Relaxed structures from a DFT study of BCl3 adsorbed on amorphous HfO2 with 6.7 OH per nm²

They can include metastable forms and reference structures, such as a clean host or a free molecule. Learned potentials proposed many of the starting structures, and made any amorphous part.

A slab (BCl3H14Hf28O63), relaxed in r2SCAN+rVV10 with the first 49 atoms held:
109
Lattice="11.0452 0 0 -0.3012 10.8186 0 0 0 34" pbc="T T F"
H 3.936 6.808 5
O 4.146 7.473 5.655
H 0.503 1.544 6.021
H 2.618 3.776 6.006
O 1.034 0.885 6.479
O 1.971 3.436 6.627
H 6.892 8.544 6.691
O 1.544 9.102 6.869
O 9.528 8.735 7.066
Hf 3.057 7.979 7.209
H 4.377 10.627 7.22
O 2.018 6.307 7.3
O 4.565 9.685 7.311
O 6.901 8.257 7.61
Hf -0.088 9.996 7.559
O 10.165 4.413 7.75
Hf 2.333 1.742 7.914
O 4.261 1.958 7.916
Hf 1.026 4.792 7.981
H 6.879 6.044 7.958
O 9.872 0.572 8.287
O 6.962 5.309 8.578
O 7.571 2.533 8.751
Hf 8.725 8.243 8.782
O 1.72 0.124 8.932
Hf 5.617 9.168 9.042
O 1.548 3.061 9.13
Hf 8.717 4.309 9.109
O 3.958 7.954 9.117
Hf 5.618 2.347 9.356
O 9.403 6.454 9.389
O 10.53 9.066 9.431
O 5.564 0.263 9.567
Hf 8.797 1.012 9.78
O 7.66 9.826 9.836
O 0.983 5.385 9.872
O 5.046 4.194 9.951
O 6.887 7.56 9.973
O 9.74 2.813 10.215
Hf 6.206 5.764 10.69
O 1.466 8.172 10.661
Hf 0.733 10.249 10.7
Hf -0.152 6.857 10.828
Hf 0.517 3.438 10.92
O 7.726 4.499 10.956
O 4.279 2.079 11.061
O 6.846 1.814 11.203
Hf 3.387 7.977 11.179
O 5.192 9.052 11.168
O 9.97 0.165 11.242
O 0.985 1.482 11.338
O 4.171 6.117 11.328
O 10.293 5.04 11.587
O 2.796 10.183 11.557
Hf 5.182 0.306 11.656
Hf 4.019 3.997 11.765
O 9.395 8.1 11.823
Hf 7.38 8.704 11.767
O 2.079 3.894 12.163
O 6.763 6.866 12.452
O 6.71 10.452 12.544
Hf 7.465 3.119 12.597
O 5.773 4.28 12.585
O 0.446 9.896 12.725
O 0.398 6.857 12.912
Hf 10.776 1.059 12.974
O 8.846 1.73 13.241
O -0.081 3.153 13.216
O 3.012 8.109 13.245
O 4.446 0.103 13.547
Hf 10.249 5.14 13.572
O 8.278 4.725 13.779
H 5.737 4.957 13.829
Hf 10.155 8.594 13.771
Hf 2.242 10.085 13.757
O 7.881 8.698 13.928
O 6.485 1.862 13.981
O 3.203 5.224 14.008
O 1.555 1.23 14.056
Hf 7.911 0.194 14.222
O 3.889 2.88 14.222
Hf 1.854 3.317 14.154
Hf 7.475 6.624 14.324
O 9.605 10.501 14.327
Hf 1.923 6.807 14.373
O 9.491 6.813 14.622
O 0.757 5.04 14.818
O 5.832 5.404 14.758
O 0.981 8.618 14.859
Hf 4.889 1.354 15.068
O 3.063 10.739 15.694
Hf 4.19 4.709 15.764
O 6.517 0.033 15.853
O 2.386 3.592 16.227
O 2.975 6.472 16.172
O 6.841 7.168 16.289
H 2.47 10.811 16.448
Cl 8.533 1.69 16.546
O 5.069 2.9 16.517
H 1.696 4.126 16.638
H 6.134 6.62 16.8
H 7.118 7.973 16.776
B 7.247 0.275 17.02
H 3.145 6.96 16.981
H 5.536 2.735 17.346
O 5.101 5.639 17.387
Cl 8.051 9.638 17.524
H 5.602 5.118 18.019
Cl 6.242 0.806 18.481

A slab (BCl3H14Hf28O63), relaxed in r2SCAN+rVV10 with the first 49 atoms held:
109
Lattice="11.0452 0 0 -0.3012 10.8186 0 0 0 34" pbc="T T F"
H 3.936 6.808 5
O 4.146 7.473 5.655
H 0.503 1.544 6.021
H 2.618 3.776 6.006
O 1.034 0.885 6.479
O 1.971 3.436 6.627
H 6.892 8.544 6.691
O 1.544 9.102 6.869
O 9.528 8.735 7.066
Hf 3.057 7.979 7.209
H 4.377 10.627 7.22
O 2.018 6.307 7.3
O 4.565 9.685 7.311
O 6.901 8.257 7.61
Hf -0.088 9.996 7.559
O 10.165 4.413 7.75
Hf 2.333 1.742 7.914
O 4.261 1.958 7.916
Hf 1.026 4.792 7.981
H 6.879 6.044 7.958
O 9.872 0.572 8.287
O 6.962 5.309 8.578
O 7.571 2.533 8.751
Hf 8.725 8.243 8.782
O 1.72 0.124 8.932
Hf 5.617 9.168 9.042
O 1.548 3.061 9.13
Hf 8.717 4.309 9.109
O 3.958 7.954 9.117
Hf 5.618 2.347 9.356
O 9.403 6.454 9.389
O 10.53 9.066 9.431
O 5.564 0.263 9.567
Hf 8.797 1.012 9.78
O 7.66 9.826 9.836
O 0.983 5.385 9.872
O 5.046 4.194 9.951
O 6.887 7.56 9.973
O 9.74 2.813 10.215
Hf 6.206 5.764 10.69
O 1.466 8.172 10.661
Hf 0.733 10.249 10.7
Hf -0.152 6.857 10.828
Hf 0.517 3.438 10.92
O 7.726 4.499 10.956
O 4.279 2.079 11.061
O 6.846 1.814 11.203
Hf 3.387 7.977 11.179
O 5.192 9.052 11.168
O 9.953 0.177 11.257
O 0.984 1.48 11.336
O 4.174 6.118 11.335
O 2.791 10.182 11.549
Hf 5.173 0.304 11.646
O 10.288 5.042 11.581
Hf 4.027 3.989 11.779
O 9.405 8.107 11.829
Hf 7.388 8.688 11.758
O 2.08 3.914 12.158
O 6.778 6.856 12.45
O 6.707 10.448 12.521
Hf 7.472 3.118 12.599
O 5.786 4.287 12.591
O 0.442 9.904 12.729
O 0.41 6.858 12.907
Hf 10.767 1.065 12.977
O -0.081 3.154 13.195
O 3.011 8.123 13.249
O 8.841 1.734 13.318
O 4.431 0.133 13.53
Hf 10.253 5.143 13.563
O 8.284 4.72 13.793
H 5.739 4.992 13.819
Hf 10.161 8.61 13.798
Hf 2.244 10.094 13.753
O 7.865 8.702 13.907
O 6.497 1.872 13.989
O 3.203 5.259 14.017
O 1.546 1.237 14.066
Hf 1.856 3.32 14.14
Hf 7.884 0.134 14.2
O 3.886 2.901 14.154
Hf 7.501 6.628 14.342
O 9.598 10.518 14.334
Hf 1.913 6.817 14.372
O 9.509 6.813 14.591
O 5.827 5.445 14.749
O 0.758 5.032 14.811
O 0.985 8.635 14.862
Hf 4.887 1.389 15.049
O 3.09 10.745 15.694
O 6.514 0.128 15.775
Hf 4.187 4.758 15.761
O 2.413 3.596 16.21
O 2.932 6.484 16.207
O 7.071 7.024 16.392
O 5.074 2.919 16.496
H 6.139 10.261 16.471
H 2.507 10.79 16.457
H 1.718 4.117 16.631
H 6.336 6.383 16.771
H 3.12 7.092 16.926
Cl 8.748 9.127 16.919
H 5.66 3.045 17.247
O 5.244 5.539 17.335
B 7.476 7.886 17.484
Cl 5.902 8.849 18.037
H 5.009 5.992 18.147
Cl 8.094 6.91 18.905

A slab (H14Hf28O63), relaxed in r2SCAN+rVV10 with the first 49 atoms held:
105
Lattice="11.0452 0 0 -0.3012 10.8186 0 0 0 30" pbc="T T F"
H 3.936 6.808 5
O 4.146 7.473 5.655
H 0.503 1.544 6.021
H 2.618 3.776 6.006
O 1.034 0.885 6.479
O 1.971 3.436 6.627
H 6.892 8.544 6.691
O 1.544 9.102 6.869
O 9.528 8.735 7.066
Hf 3.057 7.979 7.209
H 4.377 10.627 7.22
O 2.018 6.307 7.3
O 4.565 9.685 7.311
O 6.901 8.257 7.61
Hf -0.088 9.996 7.559
O 10.165 4.413 7.75
Hf 2.333 1.742 7.914
O 4.261 1.958 7.916
Hf 1.026 4.792 7.981
H 6.879 6.044 7.958
O 9.872 0.572 8.287
O 6.962 5.309 8.578
O 7.571 2.533 8.751
Hf 8.725 8.243 8.782
O 1.72 0.124 8.932
Hf 5.617 9.168 9.042
O 1.548 3.061 9.13
Hf 8.717 4.309 9.109
O 3.958 7.954 9.117
Hf 5.618 2.347 9.356
O 9.403 6.454 9.389
O 10.53 9.066 9.431
O 5.564 0.263 9.567
Hf 8.797 1.012 9.78
O 7.66 9.826 9.836
O 0.983 5.385 9.872
O 5.046 4.194 9.951
O 6.887 7.56 9.973
O 9.74 2.813 10.215
Hf 6.206 5.764 10.69
O 1.466 8.172 10.661
Hf 0.733 10.249 10.7
Hf -0.152 6.857 10.828
Hf 0.517 3.438 10.92
O 7.726 4.499 10.956
O 4.279 2.079 11.061
O 6.846 1.814 11.203
Hf 3.387 7.977 11.179
O 5.192 9.052 11.168
O 9.917 0.171 11.286
O 0.956 1.468 11.341
O 4.172 6.118 11.328
O 10.296 5.037 11.586
O 2.785 10.18 11.55
Hf 5.164 0.312 11.658
Hf 7.388 8.717 11.745
Hf 4.029 4.003 11.77
O 9.401 8.096 11.819
O 2.093 3.856 12.167
O 6.77 6.87 12.444
O 6.683 10.447 12.512
Hf 7.477 3.105 12.602
O 5.785 4.29 12.588
O 0.433 9.899 12.731
O 0.402 6.851 12.911
Hf 10.754 1.057 13.003
O -0.07 3.153 13.216
O 3.019 8.113 13.244
O 8.854 1.757 13.353
O 4.41 0.144 13.539
Hf 10.261 5.136 13.57
O 8.29 4.732 13.774
H 5.796 4.91 13.841
Hf 10.156 8.603 13.775
Hf 2.242 10.096 13.759
O 6.468 1.894 13.939
O 7.882 8.707 13.896
O 3.232 5.212 13.989
O 1.546 1.216 14.078
Hf 7.851 0.141 14.209
Hf 1.889 3.292 14.171
O 3.903 2.872 14.342
Hf 7.465 6.634 14.291
Hf 1.935 6.801 14.362
O 9.598 10.492 14.402
O 9.478 6.82 14.628
O 0.775 5.037 14.815
O 5.888 5.362 14.779
O 0.981 8.601 14.863
Hf 5.013 1.239 15.141
O 6.559 0.022 15.705
Hf 4.208 4.659 15.732
O 3.08 10.674 15.709
O 6.618 7.48 16.133
O 2.984 6.444 16.152
H 6.42 8.427 16.223
O 2.374 3.624 16.263
H 2.466 10.741 16.444
O 5.117 2.847 16.58
H 1.702 4.218 16.616
H 5.968 6.891 16.658
H 3.178 6.913 16.966
H 5.733 2.861 17.315
O 5.107 5.696 17.333
H 5.712 5.267 17.942
